Relaxed structures from a DFT study of these cases:
- RuO4 adsorbed on a full inhibitor layer of octylphosphonic acid (bound by OctPO3H2 + NH2* → PC8H18O3* + NH3; 4.3 per nm²) on amorphous Si3N4 with 4.3 NH2 and 4.3 NH per nm²
- the reaction [C8H17O3P]H* + RuO4 → [C8H17O3P]ORuO2(OH)* at a full inhibitor layer of octylphosphonic acid (bound by OctPO3H2 + NH2* → PC8H18O3* + NH3; 4.3 per nm²) on amorphous Si3N4 with 4.3 NH2 and 4.3 NH per nm²
- the reaction RuO4 → RuO4* (in which the surface's Si-N bond parts) at a full inhibitor layer of octylphosphonic acid (bound by OctPO3H2 + NH2* → PC8H18O3* + NH3; 4.3 per nm²) on amorphous Si3N4 with 4.3 NH2 and 4.3 NH per nm²
- RuO4 adsorbed on a full inhibitor layer of octylphosphonic acid (bound by OctPO3H2 + NH2* → PC8H18O3* + NH3; 4.3 per nm²), less one molecule per cell, on amorphous Si3N4 with 4.3 NH2 and 4.3 NH per nm²
- the reaction [C8H17O3P]H* + RuO4 → [C8H17O3P]ORuO2(OH)* at a full inhibitor layer of octylphosphonic acid (bound by OctPO3H2 + NH2* → PC8H18O3* + NH3; 4.3 per nm²), less one molecule per cell, on amorphous Si3N4 with 4.3 NH2 and 4.3 NH per nm²
- the reaction RuO4 → RuO4* (in which the surface's Si-N bond parts) at a full inhibitor layer of octylphosphonic acid (bound by OctPO3H2 + NH2* → PC8H18O3* + NH3; 4.3 per nm²), less one molecule per cell, on amorphous Si3N4 with 4.3 NH2 and 4.3 NH per nm²

They can include metastable forms and reference structures, such as a clean host or a free molecule. Learned potentials proposed many of the starting structures, and made any amorphous part.

A slab (C32H92N42O16P4RuSi31), relaxed in r2SCAN+rVV10 with the first 39 atoms held:
218
Lattice="10.7284 0 0 0.5929 10.8538 0 0 0 32.5" pbc="T T F"
H 2.188 4.547 6
H 5.754 2.33 6.18
H 10.494 4.261 6.169
H 3.997 7.335 6.398
H 6.981 8.052 6.418
H 3.483 2.948 6.589
H 6.258 10.457 6.727
H 5.228 4.859 6.786
Si 1.007 4.577 6.898
H 1.956 8.568 7.009
H 10.335 1.802 7.179
N 3.734 6.919 7.282
Si 5.192 1.868 7.478
N 3.711 2.662 7.536
N 8.811 6.255 7.483
H 2.967 10.382 7.474
N 5.474 0.144 7.553
H 8.732 0.884 7.606
H 11.187 8.916 7.608
N 0.959 6.191 7.706
Si 7.428 7.49 7.714
N 8.138 0.096 7.828
Si 4.791 5.75 7.882
Si 2.231 7.385 7.867
N 10.335 8.554 8.019
N 1.193 3.546 8.275
Si 10.277 6.88 8.401
N 3.258 10.443 8.433
Si 10.619 2.415 8.501
N 6.178 6.616 8.522
Si 6.697 0.455 8.707
N 6.376 2.136 8.839
Si 2.889 3.427 8.774
Si 9.291 9.658 8.783
Si 8.696 4.95 8.914
N 7.897 8.588 8.904
N 9.094 3.269 8.985
N 3.942 4.813 9.137
N 2.371 7.853 9.543
Si 2.255 0.793 9.618
N 0.535 1.142 9.56
Si 3.484 9.257 9.628
N 9.805 5.958 9.794
Si 7.486 3.038 9.85
N 7.273 4.747 9.885
N 3.079 2.257 9.994
N 4.977 8.65 10.033
Si 6.636 8.917 10.033
Si 6.418 6.201 10.212
N 7.097 10.529 10.334
N 9.633 10.532 10.313
Si 3.943 5.073 10.832
N 3.382 10.54 10.818
Si 10.494 0.314 10.896
Si 1.981 7.04 11.083
N 7.024 7.592 11.091
N 5.001 6.291 11.21
N 2.306 5.329 11.257
N 7.747 2.501 11.489
Si 10.032 5.755 11.466
Si 8.406 10.333 11.505
Si 3.664 2.456 11.616
N 4.67 3.787 11.649
Si 4.719 7.931 11.643
N 0.923 9.718 11.623
N 0.396 7.067 11.732
N 10.541 4.141 11.88
N 3.023 7.977 12.129
N 4.739 1.244 12.159
N 10.465 1.394 12.27
Si 9.399 2.81 12.345
Si 10.602 8.568 12.334
N 8.945 8.851 12.345
Si 4.374 10.704 12.256
Si 1.467 4.268 12.373
Si 6.43 1.74 12.525
N 8.74 6.047 12.537
Si 7.898 7.499 12.533
N 2.219 2.713 12.563
H 4.823 4.137 12.607
N 5.237 9.271 12.635
Si 2.177 9.374 12.735
N 7.37 0.371 12.867
Si 1.27 1.416 13.194
H 8.557 5.316 13.227
N 2.9 10.833 13.297
H 5.419 9.138 13.629
H 7.911 10.785 13.777
O 6.197 2.585 13.934
N 8.953 3.326 13.904
O 1.544 5.005 13.882
O 6.982 7.538 13.877
N 0.873 8.701 13.863
O 4.104 5.22 13.998
H 8.145 2.963 14.383
H 1.015 7.837 14.387
H 9.688 3.581 14.549
H 0.628 9.441 14.593
O 0.834 1.79 14.735
P 2.86 5.126 14.79
H 2.844 7.455 15.147
O 4.052 1.955 15.194
H 8.87 9.407 15.233
P 5.582 1.952 15.293
H 9.347 7.705 15.281
P 7.034 7.846 15.45
O 6.173 0.586 15.49
H 3.385 3.063 15.515
O 5.995 9.023 15.583
H 6.315 9.993 15.592
C 8.695 8.457 15.746
O 2.799 3.942 15.802
C 2.61 6.615 15.821
O 11.21 10.496 15.768
H 2.943 0.957 15.915
P 0.737 0.839 16.014
O 6.699 6.659 16.244
O 1.247 6.826 16.204
H 5.649 4.103 16.273
O 2.211 0.456 16.372
C 6.065 3.127 16.549
H 7.153 3.247 16.543
H 4.604 6.491 16.577
H 9.704 1.959 17.037
O 9.711 5.256 17.049
C 3.601 6.684 16.972
H 3.942 8.814 17.036
H 0.455 2.913 17.081
C 9.041 8.58 17.227
C 10.777 1.916 17.259
H 2.1 4.394 17.331
H 10.128 8.689 17.3
H 8.696 10.686 17.392
H 3.385 5.884 17.685
Ru 0.347 6.025 17.67
H 8.744 7.658 17.739
C 3.596 8.023 17.707
H 4.528 2.316 17.84
C 5.568 2.653 17.922
H 7.32 9.719 17.893
C 8.415 9.774 17.933
H 2.578 8.288 18.014
O 1.475 4.589 18.064
H 6.15 1.775 18.217
H 7.264 4.974 18.3
H 5.515 7.697 18.619
C 0.28 1.528 18.725
H 2.227 2.443 18.748
H 2.264 0.69 18.773
H 4.929 4.515 18.8
H 10.583 0.541 18.925
C 4.492 7.938 18.937
C 5.656 3.721 19.008
O 0.536 7.063 18.975
C 1.74 1.559 19.174
H 7.799 3.552 19.186
C 7.037 4.346 19.168
H 4.888 10.042 19.235
H 10.428 2.239 19.322
H 8.206 1.159 19.398
H 9.967 9.75 19.416
C 8.876 9.869 19.38
H 4.158 7.091 19.553
H 8.675 6.552 19.801
C 4.495 9.189 19.805
C 7.895 0.327 20.044
H 5.349 3.265 19.958
H 8.472 9.027 19.955
H 6.802 0.394 20.113
H 3.461 9.448 20.069
C 7.154 5.174 20.441
H 6.377 5.948 20.444
H 9.308 5.074 20.504
C 8.516 5.831 20.612
C 1.913 1.597 20.688
H 1.862 3.744 20.816
H 6.352 8.791 20.82
H 2.977 1.465 20.912
H 1.404 0.738 21.144
C 5.306 8.999 21.082
H 9.6 0.46 21.346
H 0.348 2.983 21.267
H 6.948 4.535 21.309
C 8.506 0.521 21.424
H 8.456 2.666 21.405
C 1.438 2.885 21.352
H 10.143 8.028 21.357
H 5.052 0.219 21.547
H 4.943 8.102 21.602
H 10.85 6.532 21.948
C 8.684 6.535 21.954
C 5.251 10.178 22.044
H 7.028 1.928 22.101
C 8.122 1.851 22.059
C 10.028 7.235 22.099
H 7.87 7.26 22.082
H 8.798 10.551 22.08
H 4.205 10.401 22.281
C 1.823 2.961 22.823
H 8.559 5.799 22.757
H 2.914 2.883 22.917
H 1.796 5.099 22.998
H 10.145 7.68 23.09
H 7.065 9.672 23.123
C 6.022 9.922 23.332
H 9.798 1.98 23.425
H 1.415 2.09 23.353
H 0.264 4.335 23.367
C 8.707 2.039 23.451
C 1.348 4.237 23.504
H 8.436 3.007 23.876
H 5.59 9.084 23.883
H 6.014 10.794 23.989
H 8.351 1.262 24.132
C 1.683 4.28 24.988
H 2.762 4.209 25.148
H 1.216 3.446 25.518
H 1.338 5.205 25.453
